Relaxed structures: Ti6Al2N

One point defect at a time was put into Ti6Al2N: Ti-on-Al antisite; Al-on-Ti antisite. The perfect cell has 27 atoms. Its lattice was held, and the atoms relaxed.

Ti6Al2N (P-3m1), relaxed in PBEsol:
{"group": "P-3m1", "cell": {"a": 5.737, "c": 4.662}, "sites": [["Al", "2d", "1/3", "2/3", 0.756], ["N", "1a", 0, 0, 0], ["Ti", "6i", 0.168, 0.336, 0.2566]]}

Ti6Al2N (P-3m1), relaxed in r2SCAN+rVV10:
{"group": "P-3m1", "cell": {"a": 5.768, "c": 4.688}, "sites": [["Al", "2d", "1/3", "2/3", 0.7539], ["N", "1a", 0, 0, 0], ["Ti", "6i", 0.1682, 0.3364, 0.2563]]}

A neutral Ti-on-Al antisite in Ti6Al2N (P-3m1), 27-atom cell, relaxed in r2SCAN:
{"group": "R3", "cell": {"a": 10.014, "c": 14.091}, "sites": [["Al", "3a", 0, 0, 0.5847], ["Al", "3a", 0, 0, 0.9172], ["Al", "9b", 0.0001, 0.3337, 0.749], ["N", "9b", 0.0004, 0.6661, 0.3332], ["Ti", "3a", 0, 0, 0.2478], ["Ti", "9b", 0.0004, 0.4986, 0.5824], ["Ti", "9b", 0.0007, 0.4991, 0.2474], ["Ti", "9b", 0.0011, 0.8353, 0.4183], ["Ti", "9b", 0.0015, 0.8359, 0.752], ["Ti", "9b", 0.1666, 0.3348, 0.2476], ["Ti", "9b", 0.1673, 0.6688, 0.7535]]}

A neutral Ti-on-Al antisite in Ti6Al2N (P-3m1), 27-atom cell, relaxed in PBEsol:
{"group": "R3", "cell": {"a": 9.937, "c": 13.987}, "sites": [["Al", "3a", 0, 0, 0.5857], ["Al", "3a", 0, 0, 0.9179], ["Al", "9b", 0, 0.3337, 0.7481], ["N", "9b", 0.0004, 0.666, 0.3332], ["Ti", "3a", 0, 0, 0.2492], ["Ti", "9b", 0.0006, 0.4988, 0.2476], ["Ti", "9b", 0.0008, 0.8354, 0.7521], ["Ti", "9b", 0.001, 0.8347, 0.4188], ["Ti", "9b", 0.1658, 0.3337, 0.9152], ["Ti", "9b", 0.1663, 0.3341, 0.2475], ["Ti", "9b", 0.1672, 0.1658, 0.0865]]}

A neutral Ti-on-Al antisite in Ti6Al2N (P-3m1), 27-atom cell, relaxed in r2SCAN+rVV10:
{"group": "R3", "cell": {"a": 9.991, "c": 14.065}, "sites": [["Al", "3a", 0, 0, 0.5848], ["Al", "3a", 0, 0, 0.9174], ["Al", "9b", 0.0001, 0.3338, 0.7488], ["N", "9b", 0.0004, 0.6662, 0.3332], ["Ti", "3a", 0, 0, 0.2478], ["Ti", "9b", 0.0003, 0.4984, 0.5824], ["Ti", "9b", 0.0008, 0.4991, 0.2474], ["Ti", "9b", 0.0012, 0.8359, 0.7521], ["Ti", "9b", 0.0013, 0.8356, 0.4183], ["Ti", "9b", 0.1665, 0.3348, 0.2476], ["Ti", "9b", 0.1674, 0.6687, 0.7536]]}

A neutral Al-on-Ti antisite in Ti6Al2N (P-3m1), 27-atom cell, relaxed in r2SCAN:
27
Lattice="-2.8907 5.0069 4.697 -2.8907 -5.0069 4.697 5.7815 0 4.697" pbc="T T T"
Ti -0.045 -1.678 3.488
Ti -1.439 0.794 3.473
Ti 1.454 0.859 3.503
N 0.017 -0.001 4.712
Ti -2.947 -3.313 5.885
Al -0.028 -3.319 5.861
Ti 1.435 -0.876 5.917
Ti 4.316 -0.851 5.876
Ti -1.497 -0.782 5.893
Al 2.897 1.639 5.855
Al -2.868 1.677 5.858
Ti -0.012 1.691 5.895
Ti -1.426 4.211 5.904
Ti 1.424 -4.203 8.158
Ti 0.01 -1.698 8.198
Al 2.883 -1.677 8.213
Ti -4.325 0.845 8.185
Ti 1.48 0.841 8.182
Ti -1.423 0.905 8.23
Al 0.006 3.333 8.234
Ti 2.923 3.306 8.192
Al -2.876 -1.656 8.253
N 2.873 -4.998 9.385
N 0.02 -0.023 9.385
Ti -1.414 -0.852 10.623
Al 1.429 -0.828 10.61
Ti 0.024 1.647 10.61

A neutral Al-on-Ti antisite in Ti6Al2N (P-3m1), 27-atom cell, relaxed in PBEsol:
27
Lattice="-2.8686 4.9685 4.6622 -2.8686 -4.9685 4.6622 5.7371 0 4.6622" pbc="T T T"
Ti -1.425 0.798 3.449
Ti -0.038 -1.664 3.462
Ti 1.438 0.849 3.473
N 0.013 -0.002 4.678
Ti -2.92 -3.291 5.844
Al -0.026 -3.295 5.807
Ti -1.48 -0.784 5.849
Ti 4.288 -0.847 5.838
Al 2.872 1.626 5.8
Al -2.844 1.665 5.805
Ti 1.425 -0.866 5.873
Ti -0.003 1.677 5.853
Ti -1.416 4.174 5.859
Ti 1.41 -4.17 8.099
Ti 0.001 -1.684 8.135
Ti -4.298 0.844 8.125
Ti 1.471 0.835 8.123
Ti 2.894 3.285 8.13
Al 2.86 -1.665 8.162
Al -2.853 -1.644 8.201
Ti -1.418 0.895 8.164
Al 0.006 3.307 8.186
N 2.852 -4.961 9.315
N 0.017 -0.018 9.31
Ti -1.403 -0.84 10.545
Al 1.424 -0.825 10.533
Ti 0.022 1.632 10.532

A neutral Al-on-Ti antisite in Ti6Al2N (P-3m1), 27-atom cell, relaxed in r2SCAN+rVV10:
27
Lattice="-2.8842 4.9956 4.6885 -2.8842 -4.9956 4.6885 5.7684 0 4.6885" pbc="T T T"
Ti -0.046 -1.676 3.482
Ti -1.436 0.793 3.465
Ti 1.452 0.86 3.498
N 0.018 -0.001 4.703
Al -0.028 -3.311 5.85
Al 2.891 1.636 5.842
Al -2.862 1.672 5.846
Ti -2.937 -3.305 5.874
Ti 1.434 -0.874 5.907
Ti 4.305 -0.852 5.865
Ti -1.493 -0.782 5.882
Ti -0.013 1.69 5.884
Ti -1.424 4.201 5.896
Ti 1.418 -4.193 8.143
Al -2.87 -1.652 8.238
Ti 0.011 -1.696 8.183
Al 2.877 -1.673 8.199
Ti -4.314 0.846 8.172
Ti 1.478 0.839 8.166
Ti -1.42 0.903 8.215
Al 0.005 3.326 8.221
Ti 2.915 3.297 8.177
N 2.866 -4.987 9.367
N 0.021 -0.023 9.368
Ti -1.414 -0.851 10.603
Al 1.427 -0.827 10.591
Ti 0.024 1.645 10.591
